Relaxed crystal structures

LaRuSn3 (Pm-3n), relaxed in r2SCAN:
{"group": "Pm-3n", "cell": {"a": 9.822}, "sites": [["La", "2a", 0, 0, 0], ["La", "6c", 0.25, 0, 0.5], ["Ru", "8e", 0.25, 0.25, 0.25], ["Sn", "24k", 0, 0.1582, 0.3162]]}

Hf4IrPt3Sn4 (P-43m), relaxed in r2SCAN:
{"group": "P-43m", "cell": {"a": 6.345}, "sites": [["Ir", "1a", 0, 0, 0], ["Pt", "3c", 0, 0.5, 0.5], ["Hf", "4e", 0.2481, 0.2481, 0.2481], ["Sn", "4e", 0.7516, 0.7516, 0.7516]]}

HfTa3Ir4Sn4 (P-43m), relaxed in r2SCAN:
{"group": "P-43m", "cell": {"a": 6.227}, "sites": [["Hf", "1a", 0, 0, 0], ["Ta", "3c", 0, 0.5, 0.5], ["Ir", "4e", 0.255, 0.255, 0.255], ["Sn", "1b", 0.5, 0.5, 0.5], ["Sn", "3d", 0.5, 0, 0]]}

ThIrSn (P-62m), relaxed in LDA:
{"group": "P-62m", "cell": {"a": 7.428, "c": 4.084}, "sites": [["Th", "3g", 0.5877, 0, 0.5], ["Sn", "3f", 0.2511, 0, 0], ["Ir", "2c", "1/3", "2/3", 0], ["Ir", "1b", 0, 0, 0.5]]}

LuHf3Pt4Sn4 (P-43m), relaxed in r2SCAN:
{"group": "P-43m", "cell": {"a": 6.39}, "sites": [["Lu", "1a", 0, 0, 0], ["Hf", "3c", 0, 0.5, 0.5], ["Pt", "4e", 0.2555, 0.2555, 0.2555], ["Sn", "1b", 0.5, 0.5, 0.5], ["Sn", "3d", 0.5, 0, 0]]}

LuHfPt2Sn2 (I-42d), relaxed in r2SCAN:
{"group": "I-42d", "cell": {"a": 6.43, "c": 12.889}, "sites": [["Lu", "4a", 0, 0, 0], ["Hf", "4b", 0, 0, 0.5], ["Pt", "8d", 0.2643, 0.25, 0.125], ["Sn", "8c", 0, 0, 0.2476]]}

Lu3HfPt4Sn4 (I-42m), relaxed in r2SCAN:
{"group": "I-42m", "cell": {"a": 6.473, "c": 12.991}, "sites": [["Hf", "2a", 0, 0, 0], ["Lu", "2b", 0, 0, 0.5], ["Lu", "4d", 0, 0.5, 0.25], ["Pt", "8i", 0.2421, 0.2421, 0.1211], ["Sn", "4c", 0, 0.5, 0], ["Sn", "4e", 0, 0, 0.2525]]}

HfIrSn (P-62c), relaxed in r2SCAN:
{"group": "P-62c", "cell": {"a": 7.316, "c": 7.338}, "sites": [["Hf", "6h", 0.6149, 0.0198, 0.25], ["Sn", "6g", 0.2709, 0, 0], ["Ir", "4f", "1/3", "2/3", 0.04], ["Ir", "2b", 0, 0, 0.25]]}

Lu3HfPt4Sn4 (P-62m), relaxed in r2SCAN:
{"group": "P-62m", "cell": {"a": 7.383, "c": 15.69}, "sites": [["Hf", "3f", 0.6163, 0, 0], ["Lu", "6i", 0.5969, 0, 0.2497], ["Lu", "3g", 0.5984, 0, 0.5], ["Sn", "6i", 0.2664, 0, 0.1238], ["Sn", "6i", 0.2623, 0, 0.3742], ["Pt", "4h", "1/3", "2/3", 0.0994], ["Pt", "4h", "1/3", "2/3", 0.3771], ["Pt", "1a", 0, 0, 0], ["Pt", "1b", 0, 0, 0.5], ["Pt", "2e", 0, 0, 0.2485]]}

Lu3HfPt4Sn4 (P-43m), relaxed in r2SCAN:
{"group": "P-43m", "cell": {"a": 6.482}, "sites": [["Hf", "1a", 0, 0, 0], ["Lu", "3c", 0, 0.5, 0.5], ["Pt", "4e", 0.2421, 0.2421, 0.2421], ["Sn", "1b", 0.5, 0.5, 0.5], ["Sn", "3d", 0.5, 0, 0]]}
